Relaxed structures: Aea2 Si2CN4(100) on P42/mnm MnO2(100)

2 cells of Si2CN4(100) on 5 of MnO2(100), with [011] along [012]; the film is strained by −2.2% and −4.8% in the plane and +2.2% along its normal. The learned potential PET-MAD placed the film on the substrate, for up to three pairs of terminations. DFT then relaxed up to 6 Å on each side of the interface, with the rest of the substrate held and the rest of the film rigid, and the same atoms of each slab alone.

The interface (14 C, 50 Mn, 56 N, 100 O and 28 Si atoms), relaxed in r2SCAN+rVV10:
248
Lattice="-5.7249 4.3807 0 -2.8625 -8.7615 0 0 0 53.76" pbc="T T F"
O -5.727 -5.971 6.511
O -2.865 -5.971 6.511
O -5.727 -1.59 6.511
O -2.865 -1.59 6.511
O -5.727 2.79 6.511
Mn -4.296 -6.497 7.485
Mn -7.158 -2.116 7.485
Mn -4.296 -2.116 7.485
Mn -1.433 -2.116 7.485
Mn -4.296 2.264 7.485
O -2.861 -7.575 8.256
O -5.723 -3.194 8.256
O -2.861 -3.195 8.256
O -5.723 1.186 8.256
O -2.861 1.186 8.256
O -7.157 -5.307 8.88
O -4.294 -5.307 8.88
O -7.157 -0.926 8.88
O -4.294 -0.926 8.88
O -1.432 -0.926 8.88
Mn -5.725 -4.385 9.692
Mn -2.862 -4.385 9.692
Mn -5.725 -0.004 9.692
Mn -2.862 -0.004 9.692
Mn -5.725 4.377 9.692
O -7.156 -3.529 10.539
O -4.293 -3.529 10.539
O -1.431 -3.529 10.539
O -4.293 0.852 10.539
O -1.431 0.852 10.539
O -5.725 -5.72 11.05
O -2.863 -5.72 11.05
O -5.725 -1.34 11.05
O -2.863 -1.34 11.05
O -5.725 3.041 11.05
Mn -4.294 -6.571 11.905
Mn -7.156 -2.19 11.905
Mn -4.294 -2.19 11.905
Mn -1.431 -2.19 11.905
Mn -4.294 2.19 11.905
O -2.862 -7.428 12.762
O -5.725 -3.047 12.762
O -2.863 -3.047 12.762
O -5.725 1.333 12.762
O -2.863 1.333 12.762
O -7.156 -5.238 13.239
O -4.294 -5.238 13.239
O -7.156 -0.857 13.239
O -4.294 -0.857 13.239
O -1.431 -0.857 13.239
Mn -5.725 -4.381 14.095
Mn -2.863 -4.381 14.095
Mn -5.725 0 14.095
Mn -2.862 0 14.095
Mn 0 0 14.095
O -7.156 -3.524 14.952
O -4.294 -3.524 14.952
O -1.431 -3.524 14.952
O -4.294 0.857 14.952
O -1.431 0.857 14.952
O -5.725 -5.714 15.429
O -2.862 -5.714 15.429
O -5.725 -1.334 15.429
O -2.863 -1.333 15.429
O -5.725 3.047 15.429
Mn -4.294 -6.571 16.286
Mn -7.156 -2.19 16.286
Mn -4.294 -2.19 16.286
Mn -1.431 -2.19 16.286
Mn -4.294 2.19 16.286
O -2.862 -7.428 17.143
O -5.725 -3.047 17.143
O -2.863 -3.047 17.143
O -5.725 1.333 17.143
O -2.863 1.333 17.143
O -7.156 -5.238 17.619
O -4.294 -5.238 17.619
O -7.156 -0.857 17.619
O -4.294 -0.857 17.619
O -1.431 -0.857 17.619
Mn -5.725 -4.381 18.476
Mn -2.863 -4.381 18.476
Mn -5.725 0 18.476
Mn -2.862 0 18.476
Mn 0 0 18.476
O -7.156 -3.524 19.333
O -4.294 -3.524 19.333
O -1.431 -3.524 19.333
O -4.294 0.857 19.333
O -1.431 0.857 19.333
O -5.725 -5.714 19.81
O -2.862 -5.714 19.81
O -5.725 -1.334 19.81
O -2.863 -1.333 19.81
O -5.725 3.047 19.81
Mn -4.294 -6.571 20.667
Mn -7.156 -2.19 20.667
Mn -4.294 -2.19 20.667
Mn -1.431 -2.19 20.667
Mn -4.294 2.19 20.667
O -2.862 -7.428 21.523
O -5.725 -3.047 21.523
O -2.863 -3.047 21.523
O -5.725 1.333 21.523
O -2.863 1.333 21.523
O -7.156 -5.238 22
O -4.294 -5.238 22
O -7.156 -0.857 22
O -4.294 -0.857 22
O -1.431 -0.857 22
Mn -5.725 -4.381 22.857
Mn -2.863 -4.381 22.857
Mn -5.725 0 22.857
Mn -2.862 0 22.857
Mn 0 0 22.857
O -7.149 -3.494 23.692
O -4.3 -3.504 23.694
O -1.426 -3.517 23.68
O -4.297 0.87 23.685
O -1.424 0.891 23.684
O -5.719 3.053 24.236
O -5.728 -5.675 24.25
O -2.849 -5.653 24.27
O -5.716 -1.296 24.266
O -2.859 -1.319 24.253
Mn -4.282 -6.516 25.061
Mn -7.109 -2.219 25.079
Mn -4.321 -2.209 25.092
Mn -1.402 -2.24 25.05
Mn -4.325 2.151 25.064
O -2.849 -7.504 25.807
O -2.847 1.256 25.805
O -5.732 -3.124 25.895
O -2.859 -3.146 25.856
O -5.712 1.218 25.886
O -1.391 -1.027 26.447
O -7.181 -5.442 26.53
O -4.28 -5.383 26.582
O -7.16 -0.998 26.611
O -4.269 -1.017 26.566
Mn -2.835 -8.675 27.14
Mn -2.761 0.014 27.054
Mn -2.818 -4.302 27.199
Mn -5.831 -4.582 27.466
Mn -5.72 -0.068 27.455
O -1.409 0.801 27.928
O -7.208 -3.544 28.035
O -1.46 -3.543 28.088
O -4.427 -3.529 28.23
O -4.012 0.803 28.183
N -5.608 -0.986 29.139
N -6.086 -5.566 29.162
Si -4.788 -2.463 29.456
Si -3.461 1.551 29.572
N -3.221 -2.172 30.091
N -8.474 -4.426 30.274
C -0.986 0.442 30.336
Si -6.756 -4.593 30.415
C -2.456 -3.054 30.441
N -2.128 0.859 30.411
N -5.815 -3.196 30.625
Si -5.817 -0.029 30.585
N -4.793 1.339 30.66
N -1.717 -3.919 30.843
N -6.563 -5.352 31.972
N -5.404 -0.906 32.027
Si -6.12 -2.439 32.141
Si -4.717 2.077 32.222
N -7.79 -2.405 32.364
C -3.052 -6.221 32.761
N -6.211 2.523 32.84
C -1.663 -1.634 32.91
N -2.846 -1.465 33
N -4.051 -5.712 33.178
Si -5.557 -4.986 33.313
Si -4.255 -0.588 33.276
N -5.42 -3.304 33.43
N -4.004 1.075 33.418
N -6.207 -5.466 34.834
N -4.776 -1.085 34.834
Si -4.975 -2.757 34.977
Si -3.544 1.624 34.977
N -3.473 -3.374 35.385
N -2.042 1.006 35.385
C -2.458 -3.971 35.555
C -1.026 0.409 35.555
N -7.175 -0.229 35.721
N -5.743 4.152 35.721
Si -6.957 -4.572 36.079
Si -5.525 -0.191 36.079
N -6.122 -3.102 36.204
N -4.691 1.278 36.204
N -6.834 -5.299 37.636
N -5.403 -0.918 37.636
Si -6.242 -2.385 37.765
Si -4.811 1.996 37.765
N -7.891 -2.428 38.128
N -6.46 1.953 38.128
C -3.169 -6.164 38.297
C -1.738 -1.783 38.297
N -4.188 -5.572 38.467
N -2.757 -1.191 38.467
Si -5.69 -4.949 38.865
Si -4.258 -0.568 38.865
N -5.484 -3.278 39.006
N -4.053 1.103 39.006
N -6.207 -5.466 40.402
N -4.776 -1.085 40.402
Si -4.975 -2.757 40.545
Si -3.544 1.624 40.545
N -3.473 -3.374 40.953
N -2.042 1.006 40.953
C -2.458 -3.971 41.123
C -1.026 0.409 41.123
N -7.175 -0.229 41.289
N -5.743 4.152 41.289
Si -6.957 -4.572 41.647
Si -5.525 -0.191 41.647
N -6.122 -3.102 41.772
N -4.691 1.278 41.772
N -6.781 -5.321 43.173
N -5.349 -0.94 43.173
Si -6.245 -2.374 43.329
Si -4.814 2.006 43.329
N -2.176 -6.574 43.661
N -0.745 -2.193 43.661
C -3.231 -6.157 44.054
C -1.8 -1.776 44.054
N -4.309 -5.821 44.468
Si -5.76 -4.965 44.506
N -2.878 -1.44 44.468
Si -4.329 -0.584 44.506
N -5.54 -3.287 44.6
N -4.109 1.094 44.6
N -6.647 -5.377 45.931
N -5.216 -0.996 45.931
Si -5.492 -2.646 46.246
Si -4.061 1.735 46.246
N -2.047 -4.5 46.64
N -0.616 -0.119 46.64
Si -7.579 -4.183 46.67
Si -6.147 0.198 46.67
C -3.063 -3.847 46.816
C -1.632 0.534 46.816
N -4.104 -3.305 46.998
N -2.673 1.075 46.998
N -6.858 -2.845 47.175
N -5.427 1.536 47.175

The strained slab of Aea2 Si2CN4(100) alone (14 C, 56 N and 28 Si atoms), relaxed in r2SCAN+rVV10:
98
Lattice="-5.7249 4.3807 0 -2.8625 -8.7615 0 0 0 32" pbc="T T F"
N -3.363 -3.55 6.911
N -4.66 -1.013 7.142
N -5.543 -5.798 7.36
C -2.309 -3.861 7.45
Si -4.572 -2.571 7.492
N -8.044 -4.497 7.68
C -0.626 0.099 7.771
N -1.845 0.229 7.847
Si -2.973 1.452 7.824
N -7.016 0.212 7.983
Si -6.452 -4.774 8.305
Si -5.403 -0.173 8.371
N -5.694 -3.25 8.558
N -4.43 1.196 8.658
N -6.677 -5.288 9.965
Si -6.167 -2.436 10.033
N -5.478 -0.887 9.972
N -7.86 -2.409 10.108
Si -4.715 2.056 10.122
N -6.356 2.309 10.33
C -3.109 -6.222 10.545
C -1.754 -1.712 10.561
N -2.899 -1.409 10.758
N -4.106 -5.708 10.973
Si -5.6 -4.964 11.246
Si -4.309 -0.583 11.198
N -5.477 -3.28 11.364
N -4.073 1.089 11.38
N -6.205 -5.468 12.767
N -4.773 -1.087 12.767
Si -4.973 -2.759 12.91
Si -3.541 1.622 12.91
N -3.47 -3.376 13.318
N -2.039 1.005 13.318
C -2.455 -3.973 13.488
C -1.024 0.408 13.488
N -7.172 -0.231 13.654
N -5.741 4.15 13.654
Si -6.954 -4.574 14.012
Si -5.523 -0.193 14.012
N -6.12 -3.104 14.137
N -4.688 1.277 14.137
N -6.832 -5.3 15.569
N -5.401 -0.919 15.569
Si -6.24 -2.387 15.698
Si -4.809 1.994 15.698
N -7.888 -2.429 16.061
N -6.457 1.952 16.061
C -3.166 -6.165 16.23
C -1.735 -1.784 16.23
N -4.186 -5.574 16.401
N -2.755 -1.193 16.401
Si -5.687 -4.95 16.798
Si -4.256 -0.57 16.798
N -5.481 -3.279 16.939
N -4.05 1.101 16.939
N -6.205 -5.468 18.336
N -4.773 -1.087 18.336
Si -4.973 -2.759 18.478
Si -3.541 1.622 18.478
N -3.47 -3.376 18.887
N -2.039 1.005 18.887
C -2.455 -3.973 19.056
C -1.024 0.408 19.056
N -7.172 -0.231 19.223
N -5.741 4.15 19.223
Si -6.954 -4.574 19.58
Si -5.523 -0.193 19.58
N -6.12 -3.104 19.706
N -4.688 1.277 19.706
N -6.778 -5.322 21.107
N -5.347 -0.942 21.107
Si -6.242 -2.376 21.262
Si -4.811 2.005 21.262
N -2.174 -6.575 21.595
N -0.743 -2.195 21.595
C -3.229 -6.159 21.987
C -1.798 -1.778 21.987
N -4.307 -5.822 22.401
Si -5.758 -4.966 22.439
N -2.875 -1.442 22.401
Si -4.326 -0.585 22.439
N -5.538 -3.288 22.534
N -4.106 1.093 22.534
N -6.644 -5.379 23.864
N -5.213 -0.998 23.864
Si -5.49 -2.647 24.179
Si -4.059 1.734 24.179
N -2.045 -4.501 24.573
Si -7.576 -4.185 24.604
N -0.614 -0.12 24.573
Si -6.145 0.196 24.604
C -3.061 -3.849 24.75
C -1.63 0.532 24.75
N -4.101 -3.307 24.931
N -2.67 1.074 24.931
N -6.856 -2.847 25.108
N -5.424 1.534 25.108
